Relaxed crystal structures

PbBrF (Pnma), relaxed in r2SCAN:
{"group": "Pnma", "cell": {"a": 7.371, "b": 4.156, "c": 9.266}, "sites": [["Pb", "4c", 0.2997, 0.25, 0.0903], ["F", "4c", 0.1169, 0.25, 0.4655], ["Br", "4c", 0.0401, 0.25, 0.8231]]}

BiOBr (Pnma), relaxed in r2SCAN:
{"group": "Pnma", "cell": {"a": 7.401, "b": 3.915, "c": 9.291}, "sites": [["Bi", "4c", 0.3259, 0.25, 0.0747], ["O", "4c", 0.1133, 0.25, 0.4643], ["Br", "4c", 0.0511, 0.25, 0.8274]]}

LuOBr (R-3m), relaxed in r2SCAN:
{"group": "R-3m", "cell": {"a": 3.756, "c": 30.305}, "sites": [["Lu", "6c", 0, 0, 0.1206], ["O", "6c", 0, 0, 0.1944], ["Br", "6c", 0, 0, 0.3914]]}

HgBrF (Pnma), relaxed in r2SCAN:
{"group": "Pnma", "cell": {"a": 6.231, "b": 4.275, "c": 11.17}, "sites": [["Hg", "4c", 0.2659, 0.25, -0.0327], ["F", "4c", 0.0374, 0.25, 0.4222], ["Br", "4c", -0.0626, 0.25, 0.8466]]}
